Relaxed structures from a DFT study of interstitial Al at the Frank partial of vacancy type in Si (Fd-3m)

They can include metastable forms and reference structures, such as a clean host or a free molecule. Learned potentials proposed many of the starting structures, and made any amorphous part.

The defect in the dipole's cell (AlSi616, charge -1), relaxed in r2SCAN:
617
Lattice="21.269 -20.057 -2.2998 19.0102 20.057 1.6686 0 0 15.3992" pbc="T T T"
Si 31.841 -7.061 -0.554
Si 34.012 -6.035 -0.586
Si 29.48 -3.606 -0.561
Si 34.023 -3.633 -0.612
Si 36.262 -2.781 -0.623
Si 22.975 -13.419 -0.359
Si 22.991 -11.079 -0.362
Si 29.704 -10.613 -0.444
Si 25.212 -10.246 -0.391
Si 25.21 -7.918 -0.387
Si 20.733 -7.298 -0.354
Si 27.382 -7.013 -0.432
Si 27.423 -4.711 -0.406
Si 22.928 -4.221 -0.354
Si 18.61 -1.138 -0.365
Si 18.427 -17.28 -0.337
Si 20.699 -16.536 -0.345
Si 20.723 -14.191 -0.339
Si 16.193 -13.298 -0.301
Si 16.201 -10.941 -0.293
Si 18.481 -10.332 -0.327
Si 18.495 -8.016 -0.334
Si 14.014 -6.875 -0.292
Si 20.728 -4.991 -0.348
Si 14.033 -4.542 -0.327
Si 16.34 -4.167 -0.341
Si 22.771 -1.937 -0.291
Si 11.754 -9.704 -0.195
Si 11.724 -7.318 -0.163
Al 28.099 -1.673 -0.214
Si 24.881 -1.113 -0.234
Si 7.35 -6.049 -0.084
Si 24.825 1.153 -0.133
Si 7.384 -3.634 -0.042
Si 9.655 -2.885 -0.047
Si 2.812 -0.384 0.043
Si 27.083 1.434 0.013
Si 7.308 0.433 0.131
Si 9.544 -0.352 0.243
Si 32.968 -0.387 1.208
Si 30.801 0.578 1.16
Si 32.865 -2.848 1.297
Si 13.184 -1.367 1.277
Si 39.696 -0.382 1.304
Si 37.45 0.394 1.281
Si 30.719 -6.389 1.402
Si 30.734 -3.996 1.357
Si 15.463 -1.138 1.434
Si 30.645 3.025 1.427
Si 32.91 3.714 1.375
Si 32.934 6.116 1.408
Si 26.36 -13.28 1.543
Si 26.383 -10.91 1.532
Si 28.568 -9.921 1.499
Si 28.595 -7.545 1.489
Si 24.098 -7.174 1.546
Si 26.29 -3.924 1.517
Si 15.431 1.127 1.531
Si 28.549 7.37 1.484
Si 28.516 9.753 1.517
Si 21.853 -17.294 1.577
Si 24.111 -16.501 1.572
Si 17.312 -14.12 1.616
Si 24.131 -14.142 1.564
Si 19.587 -13.428 1.592
Si 19.61 -11.09 1.595
Si 21.862 -10.333 1.569
Si 15.106 -10.084 1.641
Si 21.876 -8.001 1.57
Si 15.103 -7.742 1.628
Si 17.393 -7.238 1.595
Si 17.417 -4.941 1.585
Si 24.1 -4.845 1.565
Si 19.636 -4.227 1.58
Si 12.962 -3.653 1.597
Si 19.624 -1.92 1.572
Si 21.769 -1.152 1.635
Si 17.539 1.948 1.605
Si 26.249 4.594 1.642
Si 26.26 6.923 1.61
Si 21.791 10.358 1.648
Si 24.072 10.985 1.614
Si 24.084 13.346 1.624
Si 12.832 -10.63 1.714
Si 26.085 -1.607 1.687
Si 21.707 1.149 1.684
Si 17.356 4.227 1.679
Si 23.951 4.179 1.659
Si 12.77 4.417 1.74
Si 19.556 5.005 1.668
Si 19.541 7.312 1.675
Si 14.982 7.807 1.714
Si 21.781 8.038 1.652
Si 15.01 10.168 1.716
Si 17.238 11.043 1.686
Si 17.265 13.396 1.683
Si 19.522 14.186 1.662
Si 19.55 16.536 1.668
Si 21.825 17.29 1.66
Si 8.406 -6.991 1.825
Si 10.651 -6.363 1.787
Si 10.657 -3.947 1.836
Si 23.853 1.906 1.788
Si 12.795 6.793 1.755
Si 10.551 10.59 1.766
Si 3.966 -3.551 1.909
Si 6.238 -2.803 1.899
Si 3.987 2.793 1.945
Si 10.69 3.138 1.933
Si 6.224 3.65 1.936
Si 6.232 6.041 1.911
Si 8.411 7.042 1.879
Si 6.189 -0.392 2.03
Si 27.678 0.129 1.956
Si 3.952 0.401 1.98
Si 10.565 0.673 2.226
Si 29.712 -0.644 2.905
Si 12.607 -0.122 3.145
Si 34.015 -3.643 3.224
Si 29.585 -3.153 3.222
Si 36.258 -2.789 3.225
Si 36.32 -0.394 3.199
Si 34.096 0.418 3.15
Si 31.858 -7.099 3.318
Si 34.016 -6.047 3.261
Si 34.031 2.834 3.276
Si 36.298 3.573 3.266
Si 29.709 -10.627 3.415
Si 27.463 -6.809 3.414
Si 27.501 -4.428 3.429
Si 16.46 -1.899 3.381
Si 29.617 4.04 3.365
Si 29.613 6.439 3.401
Si 31.864 7.043 3.351
Si 18.435 -17.277 3.513
Si 20.707 -16.527 3.506
Si 20.734 -14.178 3.512
Si 22.989 -13.393 3.492
Si 16.177 -13.318 3.549
Si 23.018 -11.042 3.489
Si 18.471 -10.342 3.524
Si 25.246 -10.176 3.459
Si 18.487 -8.024 3.518
Si 25.278 -7.817 3.46
Si 20.725 -7.303 3.499
Si 20.722 -4.996 3.505
Si 14.033 -4.542 3.524
Si 16.339 -4.167 3.509
Si 22.922 -4.227 3.496
Si 18.604 -1.137 3.485
Si 18.545 1.162 3.534
Si 14.221 1.582 3.45
Si 25.169 7.784 3.541
Si 25.164 10.126 3.531
Si 27.437 10.68 3.46
Si 16.19 -10.956 3.558
Si 14.013 -6.875 3.559
Si 22.768 -1.945 3.563
Si 24.889 -1.153 3.649
Si 20.687 1.933 3.594
Si 27.316 3.702 3.565
Si 13.971 3.866 3.64
Si 20.652 4.24 3.589
Si 16.159 4.819 3.614
Si 22.87 4.959 3.58
Si 16.151 7.147 3.631
Si 22.883 7.259 3.574
Si 18.377 7.995 3.605
Si 18.392 10.328 3.605
Si 13.866 10.889 3.645
Si 20.646 11.098 3.578
Si 13.888 13.268 3.633
Si 20.67 13.437 3.581
Si 16.117 14.139 3.61
Si 22.947 14.144 3.556
Si 16.138 16.503 3.601
Si 18.399 17.298 3.596
Si 11.752 -9.704 3.656
Si 11.723 -7.318 3.688
Si 24.882 1.122 3.709
Si 11.657 7.487 3.691
Si 11.69 9.875 3.687
Si 7.349 -6.047 3.765
Si 7.384 -3.633 3.807
Si 9.655 -2.884 3.803
Si 9.553 6.312 3.803
Si 2.812 -0.385 3.894
Si 0.565 0.387 3.87
Si 27.166 1.4 3.858
Si 7.361 2.867 3.865
Si 9.543 3.883 3.852
Si 7.308 0.433 3.981
Si 9.544 -0.352 4.093
Si 30.718 0.372 4.914
Si 32.958 -0.416 5.035
Si 13.188 -1.367 5.13
Si 37.456 0.395 5.134
Si 30.709 -6.325 5.222
Si 30.719 -3.889 5.168
Si 32.897 -2.857 5.155
Si 39.699 -0.383 5.158
Si 30.611 2.921 5.221
Si 32.88 3.665 5.215
Si 28.568 -9.891 5.337
Si 28.605 -7.499 5.327
Si 15.468 -1.138 5.289
Si 32.913 6.084 5.257
Si 28.544 7.382 5.343
Si 21.859 -17.291 5.426
Si 24.116 -16.495 5.42
Si 24.136 -14.133 5.413
Si 19.589 -13.424 5.441
Si 26.364 -13.267 5.39
Si 19.616 -11.085 5.443
Si 26.39 -10.891 5.378
Si 21.871 -10.32 5.417
Si 21.892 -7.987 5.417
Si 17.389 -7.24 5.445
Si 24.119 -7.144 5.392
Si 17.414 -4.943 5.436
Si 24.125 -4.814 5.408
Si 19.632 -4.228 5.432
Si 26.316 -3.868 5.384
Si 12.962 -3.652 5.447
Si 19.615 -1.922 5.422
Si 15.429 1.127 5.38
Si 28.511 9.762 5.373
Si 17.312 -14.122 5.465
Si 15.101 -10.09 5.49
Si 15.099 -7.745 5.478
Si 21.759 -1.154 5.481
Si 21.712 1.147 5.521
Si 17.536 1.947 5.453
Si 17.357 4.227 5.529
Si 23.948 4.177 5.502
Si 26.247 4.584 5.487
Si 19.557 5.004 5.518
Si 26.258 6.918 5.46
Si 19.541 7.311 5.524
Si 21.779 8.038 5.502
Si 21.791 10.358 5.498
Si 17.238 11.043 5.535
Si 24.07 10.99 5.461
Si 24.083 13.349 5.472
Si 17.264 13.396 5.531
Si 19.522 14.186 5.511
Si 19.551 16.536 5.518
Si 21.825 17.29 5.51
Si 12.827 -10.638 5.562
Si 10.65 -6.361 5.637
Si 26.086 -1.579 5.576
Si 23.862 1.901 5.603
Si 12.769 4.417 5.59
Si 12.794 6.795 5.605
Si 14.982 7.808 5.564
Si 15.009 10.169 5.564
Si 10.561 10.565 5.633
Si 8.404 -6.984 5.675
Si 10.657 -3.945 5.686
Si 6.238 -2.803 5.75
Si 8.414 7.033 5.735
Si 3.966 -3.552 5.76
Si 3.954 0.401 5.83
Si 3.99 2.792 5.796
Si 10.689 3.139 5.784
Si 6.226 3.647 5.788
Si 6.235 6.037 5.765
Si 6.191 -0.393 5.88
Si 27.694 0.137 5.853
Si 10.564 0.674 6.075
Si 29.719 -0.667 6.791
Si 36.308 -0.391 7.043
Si 12.605 -0.12 6.994
Si 34.07 0.409 6.991
Si 31.844 -7.052 7.15
Si 34.02 -6.042 7.113
Si 34.031 -3.645 7.086
Si 29.584 -3.14 7.091
Si 36.267 -2.786 7.077
Si 34.023 2.824 7.122
Si 36.294 3.57 7.112
Si 16.469 -1.899 7.236
Si 29.618 3.989 7.183
Si 29.614 6.41 7.235
Si 31.859 7.031 7.198
Si 22.993 -13.388 7.34
Si 23.023 -11.036 7.337
Si 29.706 -10.605 7.256
Si 25.251 -10.166 7.308
Si 25.286 -7.807 7.308
Si 20.732 -7.299 7.346
Si 27.477 -6.804 7.268
Si 27.511 -4.426 7.285
Si 22.933 -4.219 7.344
Si 18.616 -1.139 7.345
Si 14.221 1.582 7.3
Si 27.434 10.691 7.31
Si 18.438 -17.275 7.359
Si 20.709 -16.524 7.353
Si 20.737 -14.174 7.36
Si 16.178 -13.316 7.397
Si 16.193 -10.954 7.406
Si 18.475 -10.339 7.372
Si 18.492 -8.02 7.365
Si 14.012 -6.874 7.408
Si 20.73 -4.992 7.352
Si 14.032 -4.541 7.373
Si 16.338 -4.167 7.359
Si 22.766 -1.938 7.414
Si 18.545 1.161 7.378
Si 20.687 1.93 7.433
Si 27.314 3.689 7.411
Si 20.652 4.238 7.438
Si 22.87 4.953 7.43
Si 22.882 7.255 7.421
Si 25.164 7.794 7.381
Si 25.16 10.134 7.377
Si 20.646 11.098 7.428
Si 20.67 13.438 7.431
Si 22.947 14.144 7.407
Si 18.398 17.297 7.445
Si 11.752 -9.702 7.503
Si 11.722 -7.317 7.536
Si 24.874 -1.114 7.485
Si 13.972 3.866 7.489
Si 16.16 4.82 7.463
Si 16.151 7.148 7.48
Si 11.662 7.478 7.549
Si 18.377 7.995 7.454
Si 11.698 9.864 7.549
Si 18.392 10.328 7.455
Si 13.869 10.887 7.497
Si 13.891 13.267 7.484
Si 16.12 14.137 7.461
Si 16.137 16.501 7.45
Si 7.348 -6.046 7.617
Si 24.833 1.152 7.567
Si 7.384 -3.632 7.658
Si 9.655 -2.885 7.653
Si 2.816 -0.385 7.744
Si 0.573 0.39 7.718
Si 27.111 1.395 7.712
Si 7.362 2.865 7.716
Si 9.545 3.88 7.705
Si 9.556 6.307 7.658
Si 7.308 0.432 7.833
Si 9.544 -0.352 7.943
Si 30.721 0.369 8.781
Si 32.96 -0.416 8.896
Si 30.721 -3.88 9.031
Si 32.899 -2.857 9.011
Si 13.183 -1.367 8.977
Si 39.702 -0.381 9.001
Si 37.459 0.396 8.975
Si 30.709 -6.318 9.079
Si 15.461 -1.137 9.134
Si 30.612 2.921 9.066
Si 32.882 3.664 9.063
Si 32.913 6.084 9.105
Si 26.364 -13.265 9.238
Si 26.391 -10.889 9.227
Si 28.569 -9.889 9.188
Si 28.605 -7.497 9.185
Si 24.121 -7.142 9.241
Si 26.319 -3.862 9.234
Si 15.433 1.128 9.228
Si 28.542 7.382 9.176
Si 28.511 9.762 9.213
Si 21.855 -17.29 9.276
Si 24.114 -16.495 9.27
Si 17.316 -14.116 9.313
Si 24.136 -14.132 9.262
Si 19.593 -13.42 9.289
Si 19.619 -11.081 9.291
Si 21.873 -10.317 9.266
Si 15.105 -10.084 9.338
Si 21.894 -7.984 9.265
Si 15.103 -7.741 9.326
Si 17.393 -7.237 9.293
Si 17.418 -4.939 9.283
Si 24.127 -4.812 9.259
Si 19.638 -4.226 9.28
Si 12.961 -3.652 9.296
Si 19.64 -1.921 9.282
Si 17.541 1.948 9.3
Si 26.239 4.607 9.319
Si 26.252 6.934 9.295
Si 21.779 8.038 9.349
Si 21.791 10.358 9.346
Si 24.07 10.988 9.312
Si 24.083 13.348 9.323
Si 12.831 -10.63 9.409
Si 26.104 -1.567 9.398
Si 21.792 -1.155 9.355
Si 21.685 1.145 9.372
Si 17.356 4.227 9.378
Si 23.944 4.183 9.361
Si 12.773 4.411 9.441
Si 19.557 5.004 9.367
Si 19.541 7.312 9.373
Si 14.984 7.807 9.415
Si 15.012 10.169 9.417
Si 17.24 11.042 9.386
Si 17.266 13.395 9.383
Si 19.522 14.185 9.362
Si 19.549 16.535 9.368
Si 21.824 17.289 9.361
Si 8.405 -6.99 9.524
Si 10.65 -6.363 9.486
Si 10.656 -3.946 9.536
Si 23.822 1.908 9.467
Si 12.8 6.786 9.457
Si 10.553 10.595 9.471
Si 3.965 -3.552 9.61
Si 6.238 -2.804 9.6
Si 3.99 2.795 9.646
Si 10.692 3.134 9.634
Si 6.225 3.652 9.637
Si 6.235 6.045 9.612
Si 8.412 7.047 9.579
Si 6.19 -0.393 9.731
Si 27.688 0.169 9.696
Si 3.954 0.403 9.681
Si 10.566 0.672 9.926
Si 29.698 -0.639 10.666
Si 12.609 -0.121 10.845
Si 34.101 0.417 10.833
Si 36.259 -2.786 10.931
Si 36.324 -0.391 10.886
Si 31.847 -7.076 10.994
Si 34.014 -6.042 10.967
Si 34.014 -3.639 10.952
Si 29.576 -3.129 10.955
Si 34.037 2.834 10.966
Si 36.303 3.577 10.957
Si 29.614 4.033 11.01
Si 31.863 7.042 11.044
Si 29.71 -10.622 11.099
Si 27.466 -6.805 11.123
Si 27.501 -4.423 11.144
Si 16.46 -1.899 11.079
Si 29.613 6.437 11.072
Si 18.432 -17.273 11.211
Si 20.705 -16.525 11.204
Si 20.735 -14.175 11.209
Si 22.99 -13.391 11.19
Si 16.191 -13.299 11.246
Si 23.02 -11.039 11.186
Si 18.48 -10.332 11.221
Si 25.248 -10.172 11.158
Si 18.495 -8.015 11.214
Si 25.28 -7.812 11.158
Si 20.734 -7.296 11.194
Si 20.732 -4.989 11.201
Si 14.033 -4.542 11.222
Si 16.339 -4.167 11.207
Si 22.936 -4.223 11.197
Si 18.604 -1.136 11.185
Si 18.541 1.164 11.232
Si 14.227 1.58 11.151
Si 27.307 3.754 11.244
Si 25.167 7.786 11.235
Si 25.163 10.128 11.228
Si 27.436 10.682 11.16
Si 16.2 -10.942 11.255
Si 14.013 -6.875 11.257
Si 22.826 -1.939 11.286
Si 20.682 1.935 11.292
Si 13.973 3.863 11.341
Si 20.65 4.241 11.289
Si 16.161 4.819 11.314
Si 22.867 4.964 11.283
Si 16.152 7.147 11.332
Si 22.881 7.263 11.272
Si 18.379 7.994 11.305
Si 18.393 10.327 11.306
Si 13.868 10.89 11.347
Si 20.647 11.096 11.278
Si 13.889 13.27 11.338
Si 20.67 13.436 11.282
Si 16.119 14.138 11.311
Si 22.947 14.143 11.257
Si 16.137 16.502 11.306
Si 18.399 17.299 11.297
Si 11.753 -9.703 11.353
Si 11.723 -7.318 11.385
Si 24.96 -1.134 11.354
Si 24.804 1.135 11.411
Si 11.66 7.483 11.389
Si 11.694 9.872 11.385
Si 7.35 -6.049 11.466
Si 7.384 -3.634 11.507
Si 9.655 -2.885 11.503
Si 27.05 1.48 11.492
Si 9.545 3.88 11.549
Si 9.556 6.308 11.499
Si 2.812 -0.384 11.593
Si 0.566 0.39 11.568
Si 7.362 2.865 11.563
Si 7.308 0.432 11.681
Si 9.544 -0.353 11.793
Si 30.797 0.532 12.529
Si 32.976 -0.389 12.728
Si 13.185 -1.367 12.828
Si 37.451 0.398 12.83
Si 30.697 -6.347 12.912
Si 30.71 -3.916 12.873
Si 32.871 -2.837 12.873
Si 39.695 -0.381 12.854
Si 30.651 3.001 12.872
Si 32.914 3.707 12.904
Si 28.567 -9.918 13.026
Si 28.596 -7.541 13.023
Si 15.465 -1.139 12.986
Si 32.931 6.112 12.954
Si 28.547 7.372 13.034
Si 21.852 -17.293 13.126
Si 24.111 -16.501 13.118
Si 24.13 -14.142 13.111
Si 19.59 -13.424 13.139
Si 26.36 -13.279 13.085
Si 19.615 -11.085 13.141
Si 26.383 -10.909 13.074
Si 21.867 -10.326 13.115
Si 21.886 -7.992 13.114
Si 17.393 -7.238 13.142
Si 24.111 -7.16 13.092
Si 17.417 -4.94 13.133
Si 24.121 -4.827 13.113
Si 19.636 -4.227 13.129
Si 26.317 -3.898 13.113
Si 12.962 -3.653 13.146
Si 19.623 -1.921 13.115
Si 15.433 1.126 13.082
Si 28.514 9.755 13.067
Si 17.314 -14.116 13.164
Si 15.105 -10.085 13.189
Si 15.103 -7.742 13.176
Si 21.768 -1.151 13.179
Si 21.693 1.15 13.227
Si 17.541 1.948 13.156
Si 17.356 4.227 13.229
Si 23.947 4.188 13.206
Si 26.247 4.598 13.189
Si 19.557 5.004 13.219
Si 26.257 6.926 13.155
Si 19.542 7.311 13.225
Si 21.781 8.038 13.203
Si 21.792 10.358 13.199
Si 17.239 11.043 13.235
Si 24.072 10.985 13.163
Si 24.084 13.346 13.173
Si 17.265 13.396 13.233
Si 19.522 14.185 13.212
Si 19.551 16.536 13.218
Si 21.825 17.29 13.21
Si 12.83 -10.631 13.261
Si 10.651 -6.363 13.336
Si 26.206 -1.558 13.324
Si 23.833 1.916 13.32
Si 12.77 4.417 13.289
Si 12.794 6.794 13.303
Si 14.982 7.808 13.264
Si 15.01 10.169 13.266
Si 10.558 10.582 13.315
Si 8.406 -6.99 13.374
Si 10.657 -3.947 13.386
Si 6.238 -2.804 13.449
Si 8.415 7.036 13.424
Si 3.966 -3.553 13.46
Si 3.953 0.401 13.529
Si 27.777 0.376 13.485
Si 3.989 2.792 13.493
Si 10.69 3.138 13.483
Si 6.225 3.649 13.484
Si 6.235 6.039 13.458
Si 6.19 -0.393 13.58
Si 10.565 0.674 13.775
Si 29.878 -0.182 14.493
Si 36.307 -0.386 14.743
Si 12.606 -0.12 14.694
Si 34.076 0.427 14.694
Si 34.021 2.846 14.824
Si 36.294 3.576 14.812
Si 16.465 -1.899 14.931
Si 29.634 3.993 14.886
Si 29.619 6.409 14.932
Si 31.864 7.041 14.897
Si 14.222 1.582 15
Si 27.438 10.682 15.01
Si 18.548 1.163 15.085
Si 20.69 1.934 15.149
Si 27.32 3.718 15.117
Si 20.652 4.24 15.14
Si 22.871 4.957 15.134
Si 22.885 7.258 15.124
Si 25.17 7.785 15.089
Si 25.164 10.127 15.08
Si 20.646 11.098 15.128
Si 20.67 13.437 15.131
Si 22.948 14.142 15.107
Si 18.399 17.299 15.145
Si 13.971 3.866 15.189
Si 16.159 4.82 15.164
Si 16.151 7.147 15.18
Si 11.659 7.486 15.242
Si 18.378 7.995 15.155
Si 11.693 9.873 15.237
Si 18.392 10.328 15.155
Si 13.867 10.889 15.197
Si 13.888 13.269 15.188
Si 16.118 14.139 15.161
Si 16.139 16.503 15.153
Si 0.565 0.388 15.418
Si 7.361 2.867 15.414
Si 9.543 3.883 15.401
Si 9.554 6.312 15.352
